Relaxed structures from a DFT study of a free-standing (010) film of 6 cation layers cut from monoclinic (P21/c) Hf0.5Zr0.5O2; Hf and Zr in alternate planes, with 1 × (3 O replaced by 2 N) on each face per 27 Å² cell

They can include metastable forms, forms that only their symmetry keeps from distorting, and reference structures, such as a clean host or a free molecule. Many lattices were held, and may come from another functional. Learned potentials proposed many of the starting structures, and made any amorphous part.

A film (6 Hf, 4 N, 18 O and 6 Zr atoms), relaxed in r2SCAN+rVV10:
34
Lattice="5.1073 0 0 0.8419 5.2008 0 0 0 29" pbc="T T F"
O 3.353 4.991 7.019
O 5.424 2.305 7.397
Zr 1.499 0.968 8.206
Hf 4.364 3.757 8.191
N 0.83 4.816 9.174
N 2.975 2.457 9.265
O 3.43 5.033 9.619
Zr 3.884 1.036 10.564
Hf 2.125 4.01 10.752
O 0.666 0.923 11.339
O 3.226 2.523 11.975
O 3.665 5.107 12.085
O 0.868 3.497 12.321
Zr 1.663 1.519 13.049
Hf 4.291 3.703 13.49
O 4.998 1.752 14.047
O 2.303 0.105 14.565
O 2.703 2.725 14.603
O 5.44 4.332 15.056
Zr 3.886 1.133 15.662
Hf 2.085 4.104 16.081
O 0.514 0.805 16.688
O 3.351 2.591 17.115
O 3.607 5.192 17.247
O 0.942 3.264 17.59
Zr 1.591 1.423 18.379
Hf 4.369 3.865 18.6
N 5.084 0.163 19.253
O 2.946 2.699 19.665
N 2.549 0.093 19.989
O 5.489 2.717 20.11
Hf 1.784 4.21 20.589
Zr 4.108 1.209 20.685
O 0.011 0.06 21.981

A film (6 Hf, 4 N, 18 O and 6 Zr atoms), relaxed in r2SCAN+rVV10:
34
Lattice="5.1073 0 0 0.8419 5.2008 0 0 0 29.1" pbc="T T F"
O 3.329 4.997 6.999
O 5.399 2.307 7.374
Zr 1.476 0.974 8.186
Hf 4.34 3.761 8.168
N 2.951 2.462 9.242
N 0.807 4.818 9.153
O 3.41 5.037 9.598
Zr 3.861 1.045 10.543
Hf 2.1 4.021 10.728
O 0.652 0.948 11.3
O 3.205 2.537 11.951
O 3.642 5.12 12.066
O 0.845 3.515 12.304
Zr 1.636 1.536 13.023
Hf 4.26 3.707 13.47
O 4.972 1.752 14.022
O 2.257 0.114 14.534
O 2.678 2.736 14.581
O 5.42 4.34 15.044
Zr 3.843 1.106 15.63
Hf 2.063 4.136 16.075
O 0.46 0.902 16.753
O 3.226 2.53 17.049
O 3.636 5.102 17.165
O 1.037 3.569 17.771
Zr 1.66 1.396 18.391
Hf 4.269 3.63 18.554
O 2.981 2.425 19.501
N 3.346 5.032 19.876
N 0.372 2.268 19.952
Hf 1.894 3.584 20.872
Zr 3.907 1.161 20.979
O 5.852 4.918 21.731
O 2.867 2.43 22.101

A film (6 Hf, 4 N, 18 O and 6 Zr atoms), relaxed in r2SCAN+rVV10:
34
Lattice="5.1073 0 0 0.8419 5.2008 0 0 0 29.1" pbc="T T F"
O 3.842 5.072 6.977
O 5.401 2.117 7.804
Zr 2.092 1.31 8.046
Hf 4.431 3.805 8.393
N 3.082 2.589 9.392
N 2.393 0.046 9.541
O 5.699 4.439 9.773
Zr 3.861 1.028 10.683
Hf 2.229 4.065 10.943
O 0.611 0.858 11.558
O 3.25 2.506 12.088
O 3.711 5.088 12.185
O 0.937 3.47 12.533
Zr 1.658 1.523 13.185
Hf 4.335 3.689 13.641
O 5.016 1.752 14.21
O 2.327 0.096 14.686
O 2.732 2.718 14.751
O 5.453 4.329 15.211
Zr 3.895 1.127 15.812
Hf 2.106 4.099 16.221
O 0.536 0.803 16.827
O 3.366 2.583 17.265
O 3.622 5.185 17.387
O 0.96 3.262 17.731
Zr 1.605 1.421 18.521
Hf 4.386 3.861 18.744
N 5.1 0.159 19.395
O 2.963 2.696 19.812
N 2.565 0.09 20.129
O 5.506 2.712 20.25
Hf 1.801 4.207 20.731
Zr 4.124 1.205 20.827
O 0.027 0.055 22.123
